Relaxed structures from a DFT study of CH3CCH adsorbed on Si-terminated tetragonal MoSi2(112)

They can include metastable forms and reference structures, such as a clean host or a free molecule. Learned potentials proposed many of the starting structures, and made any amorphous part.

A slab (C3H4Mo24Si60), relaxed in rev-vdW-DF2 with the first 48 atoms held:
91
Lattice="12.8556 0 0 -3.222 9.6417 0 0 0 25" pbc="T T F"
Si 3.178 3.18 6
Si 9.606 3.18 6
Si -0.039 6.394 6
Si 6.389 6.394 6
Si 3.172 9.608 6
Si 9.6 9.608 6
Si 5.609 2.397 6.673
Si 12.036 2.397 6.673
Si 2.392 5.611 6.673
Si 8.82 5.611 6.673
Si -0.825 8.825 6.673
Si 5.603 8.825 6.673
Mo 1.581 1.583 7.321
Mo 8.009 1.583 7.321
Mo 4.793 4.797 7.321
Mo 11.22 4.797 7.321
Mo 1.576 8.011 7.321
Mo 8.004 8.011 7.321
Si 3.982 0.769 7.968
Si 10.41 0.769 7.968
Si 0.765 3.983 7.968
Si 7.193 3.983 7.968
Si 3.977 7.197 7.968
Si 10.404 7.197 7.968
Si 3.196 3.199 8.641
Si 9.624 3.199 8.641
Si -0.02 6.413 8.641
Si 6.407 6.413 8.641
Si 3.191 9.627 8.641
Si 9.619 9.627 8.641
Mo 5.597 2.385 9.289
Mo 12.024 2.385 9.289
Mo 2.38 5.599 9.289
Mo 8.808 5.599 9.289
Mo -0.836 8.813 9.289
Mo 5.591 8.813 9.289
Si 1.57 1.571 9.937
Si 7.997 1.571 9.937
Si 4.781 4.785 9.937
Si 11.209 4.785 9.937
Si 1.564 7.999 9.937
Si 7.992 7.999 9.937
Si 4 0.787 10.609
Si 10.428 0.787 10.609
Si 0.784 4.001 10.609
Si 7.212 4.001 10.609
Si 3.995 7.215 10.609
Si 10.423 7.215 10.609
Mo 3.188 3.191 11.266
Mo 9.617 3.189 11.264
Mo -0.025 6.407 11.254
Mo 6.395 6.412 11.261
Mo 3.191 9.622 11.262
Mo 9.601 9.616 11.292
Si 5.614 2.396 11.849
Si 2.396 5.615 11.847
Si 12.049 2.366 11.926
Si 8.812 5.612 11.857
Si -0.823 8.838 11.859
Si 5.617 8.827 11.852
Si 11.228 4.829 12.584
Si 8.006 1.596 12.708
Si 4.782 4.804 12.719
Si 1.577 8.007 12.69
Si 7.996 8.024 12.699
Si 1.56 1.586 12.806
Mo -2.393 7.194 13.142
Mo 4.032 0.808 13.155
Mo 0.795 4.038 13.164
Mo 7.226 4.034 13.171
Mo 4.001 7.234 13.168
Mo 10.428 0.82 13.267
Si 9.528 3.248 13.831
Si 6.332 0.012 13.86
Si 3.162 3.193 13.865
Si -0.031 6.383 13.85
Si 6.36 6.467 13.855
Si -3.004 9.503 13.903
Si 5.559 2.556 14.334
Si 2.434 5.659 14.329
Si 8.703 5.852 14.348
Si 5.404 9.055 14.318
Si 11.811 2.91 14.439
Si -0.609 8.736 14.361
C 11.773 0.197 15.172
C 11.304 1.462 15.518
H 8.228 8.975 15.776
H 9.753 2.532 16.621
C 10.418 1.659 16.72
H 9.792 0.77 16.907
H 11.049 1.83 17.609

A slab (C3H4Mo24Si60), relaxed in rev-vdW-DF2 with the first 48 atoms held:
91
Lattice="12.8556 0 0 -3.222 9.6417 0 0 0 25" pbc="T T F"
Si 3.178 3.18 6
Si 9.606 3.18 6
Si -0.039 6.394 6
Si 6.389 6.394 6
Si 3.172 9.608 6
Si 9.6 9.608 6
Si 5.609 2.397 6.673
Si 12.036 2.397 6.673
Si 2.392 5.611 6.673
Si 8.82 5.611 6.673
Si -0.825 8.825 6.673
Si 5.603 8.825 6.673
Mo 1.581 1.583 7.321
Mo 8.009 1.583 7.321
Mo 4.793 4.797 7.321
Mo 11.22 4.797 7.321
Mo 1.576 8.011 7.321
Mo 8.004 8.011 7.321
Si 3.982 0.769 7.968
Si 10.41 0.769 7.968
Si 0.765 3.983 7.968
Si 7.193 3.983 7.968
Si 3.977 7.197 7.968
Si 10.404 7.197 7.968
Si 3.196 3.199 8.641
Si 9.624 3.199 8.641
Si -0.02 6.413 8.641
Si 6.407 6.413 8.641
Si 3.191 9.627 8.641
Si 9.619 9.627 8.641
Mo 5.597 2.385 9.289
Mo 12.024 2.385 9.289
Mo 2.38 5.599 9.289
Mo 8.808 5.599 9.289
Mo -0.836 8.813 9.289
Mo 5.591 8.813 9.289
Si 1.57 1.571 9.937
Si 7.997 1.571 9.937
Si 4.781 4.785 9.937
Si 11.209 4.785 9.937
Si 1.564 7.999 9.937
Si 7.992 7.999 9.937
Si 4 0.787 10.609
Si 10.428 0.787 10.609
Si 0.784 4.001 10.609
Si 7.212 4.001 10.609
Si 3.995 7.215 10.609
Si 10.423 7.215 10.609
Mo 3.192 3.177 11.304
Mo 9.618 3.187 11.252
Mo -0.032 6.418 11.258
Mo 6.401 6.404 11.264
Mo 3.187 9.623 11.264
Mo 9.611 9.617 11.264
Si 12.042 2.389 11.846
Si 8.819 5.618 11.844
Si 5.582 2.403 11.925
Si 2.403 5.614 11.861
Si -0.824 8.84 11.852
Si 5.605 8.816 11.854
Si 8.066 1.581 12.579
Si 1.575 1.588 12.732
Si 11.195 4.79 12.709
Si 1.568 8.03 12.684
Si 8.017 8.004 12.722
Si 4.794 4.774 12.794
Mo 0.765 4.039 13.137
Mo 10.445 0.812 13.179
Mo 7.251 4.01 13.158
Mo 4.021 7.241 13.153
Mo 10.439 7.222 13.165
Mo 4.035 0.785 13.289
Si -0.038 6.397 13.841
Si 3.235 9.526 13.834
Si 12.85 0.007 13.855
Si 9.595 3.173 13.853
Si 3.061 3.413 13.919
Si 6.423 6.351 13.861
Si 11.992 2.555 14.332
Si 8.937 5.589 14.329
Si 5.822 8.7 14.338
Si -0.803 8.798 14.333
Si 6.153 2.171 14.419
Si 2.313 5.815 14.366
C 3.409 2.19 15.285
C 4.7 1.703 15.461
H 1.344 1.818 15.894
H 4.869 0.98 16.274
C 2.356 1.888 16.318
H 2.587 0.948 16.847
H 2.337 2.702 17.063

A slab (C3H4Mo24Si60), relaxed in rev-vdW-DF2 with the first 48 atoms held:
91
Lattice="12.8556 0 0 -3.222 9.6417 0 0 0 25" pbc="T T F"
Si 3.178 3.18 6
Si 9.606 3.18 6
Si -0.039 6.394 6
Si 6.389 6.394 6
Si 3.172 9.608 6
Si 9.6 9.608 6
Si 5.609 2.397 6.673
Si 12.036 2.397 6.673
Si 2.392 5.611 6.673
Si 8.82 5.611 6.673
Si -0.825 8.825 6.673
Si 5.603 8.825 6.673
Mo 1.581 1.583 7.321
Mo 8.009 1.583 7.321
Mo 4.793 4.797 7.321
Mo 11.22 4.797 7.321
Mo 1.576 8.011 7.321
Mo 8.004 8.011 7.321
Si 3.982 0.769 7.968
Si 10.41 0.769 7.968
Si 0.765 3.983 7.968
Si 7.193 3.983 7.968
Si 3.977 7.197 7.968
Si 10.404 7.197 7.968
Si 3.196 3.199 8.641
Si 9.624 3.199 8.641
Si -0.02 6.413 8.641
Si 6.407 6.413 8.641
Si 3.191 9.627 8.641
Si 9.619 9.627 8.641
Mo 5.597 2.385 9.289
Mo 12.024 2.385 9.289
Mo 2.38 5.599 9.289
Mo 8.808 5.599 9.289
Mo -0.836 8.813 9.289
Mo 5.591 8.813 9.289
Si 1.57 1.571 9.937
Si 7.997 1.571 9.937
Si 4.781 4.785 9.937
Si 11.209 4.785 9.937
Si 1.564 7.999 9.937
Si 7.992 7.999 9.937
Si 4 0.787 10.609
Si 10.428 0.787 10.609
Si 0.784 4.001 10.609
Si 7.212 4.001 10.609
Si 3.995 7.215 10.609
Si 10.423 7.215 10.609
Mo 3.178 3.197 11.268
Mo 9.607 3.177 11.28
Mo -0.017 6.412 11.258
Mo 6.395 6.405 11.261
Mo 3.187 9.618 11.267
Mo 9.617 9.616 11.274
Si 2.401 5.618 11.844
Si -0.831 8.822 11.85
Si 5.614 2.395 11.858
Si 11.991 2.452 11.856
Si 8.84 5.604 11.86
Si 5.641 8.808 11.857
Si 1.618 1.567 12.633
Si 7.993 1.595 12.661
Si 4.78 4.823 12.72
Si 1.57 8.004 12.68
Si 7.979 7.999 12.73
Si 11.16 4.718 12.912
Mo 4.006 0.83 13.18
Mo 10.533 0.785 13.18
Mo 7.203 4.023 13.151
Mo 0.818 4.051 13.176
Mo -2.4 7.225 13.166
Mo 4.03 7.261 13.201
Si 6.268 0.015 13.841
Si -0.033 6.395 13.845
Si 3.138 3.222 13.859
Si 6.384 6.437 13.87
Si 9.628 9.495 13.867
Si 9.463 3.248 13.99
Si -0.318 2.152 14.261
Si 2.41 5.756 14.328
Si -0.665 8.772 14.339
Si 5.3 9.297 14.318
Si 5.469 2.695 14.351
Si 8.751 5.774 14.354
C 10.043 1.911 15.182
C 9.758 0.52 15.397
H 10.774 2.329 15.907
H 7.377 8.36 16.285
C 7.255 9.431 16.511
H 11.477 0.218 16.698
H 6.676 9.508 17.446

A slab (C3H4Mo24Si60), relaxed in rev-vdW-DF2 with the first 48 atoms held:
91
Lattice="12.8556 0 0 -3.222 9.6417 0 0 0 25" pbc="T T F"
Si 3.178 3.18 6
Si 9.606 3.18 6
Si -0.039 6.394 6
Si 6.389 6.394 6
Si 3.172 9.608 6
Si 9.6 9.608 6
Si 5.609 2.397 6.673
Si 12.036 2.397 6.673
Si 2.392 5.611 6.673
Si 8.82 5.611 6.673
Si -0.825 8.825 6.673
Si 5.603 8.825 6.673
Mo 1.581 1.583 7.321
Mo 8.009 1.583 7.321
Mo 4.793 4.797 7.321
Mo 11.22 4.797 7.321
Mo 1.576 8.011 7.321
Mo 8.004 8.011 7.321
Si 3.982 0.769 7.968
Si 10.41 0.769 7.968
Si 0.765 3.983 7.968
Si 7.193 3.983 7.968
Si 3.977 7.197 7.968
Si 10.404 7.197 7.968
Si 3.196 3.199 8.641
Si 9.624 3.199 8.641
Si -0.02 6.413 8.641
Si 6.407 6.413 8.641
Si 3.191 9.627 8.641
Si 9.619 9.627 8.641
Mo 5.597 2.385 9.289
Mo 12.024 2.385 9.289
Mo 2.38 5.599 9.289
Mo 8.808 5.599 9.289
Mo -0.836 8.813 9.289
Mo 5.591 8.813 9.289
Si 1.57 1.571 9.937
Si 7.997 1.571 9.937
Si 4.781 4.785 9.937
Si 11.209 4.785 9.937
Si 1.564 7.999 9.937
Si 7.992 7.999 9.937
Si 4 0.787 10.609
Si 10.428 0.787 10.609
Si 0.784 4.001 10.609
Si 7.212 4.001 10.609
Si 3.995 7.215 10.609
Si 10.423 7.215 10.609
Mo 3.205 3.21 11.328
Mo 9.62 3.182 11.257
Mo -0.035 6.404 11.258
Mo 6.399 6.408 11.257
Mo 3.191 9.616 11.281
Mo 9.603 9.619 11.26
Si 8.824 5.612 11.843
Si 5.6 8.825 11.848
Si 5.595 2.412 11.89
Si 12.037 2.392 11.854
Si 2.404 5.598 11.854
Si -0.832 8.82 11.853
Si 4.827 4.821 12.643
Si 1.555 1.57 12.702
Si 8.019 1.578 12.71
Si 11.213 4.789 12.718
Si 1.547 8.013 12.713
Si 8.002 8 12.72
Mo 4.009 0.793 13.141
Mo 7.253 4.01 13.143
Mo 10.443 0.805 13.178
Mo 0.808 4.021 13.173
Mo 4.015 7.231 13.177
Mo 10.435 7.236 13.178
Si 12.807 -0.001 13.863
Si 9.603 3.19 13.853
Si 6.39 6.344 13.854
Si -0.1 6.44 13.852
Si 3.185 9.573 13.872
Si 3.051 3.037 14.011
Si -0.846 2.543 14.345
Si 8.853 5.648 14.319
Si 2.221 5.881 14.297
Si 5.774 8.75 14.326
Si -0.88 9.021 14.342
Si 5.843 2.236 14.401
C 3.853 3.472 15.675
C 5.078 2.977 15.972
H 3.325 4.142 16.373
H 6.777 3.764 17.021
C 5.833 3.235 17.237
H 6.112 2.286 17.726
H 5.248 3.838 17.948
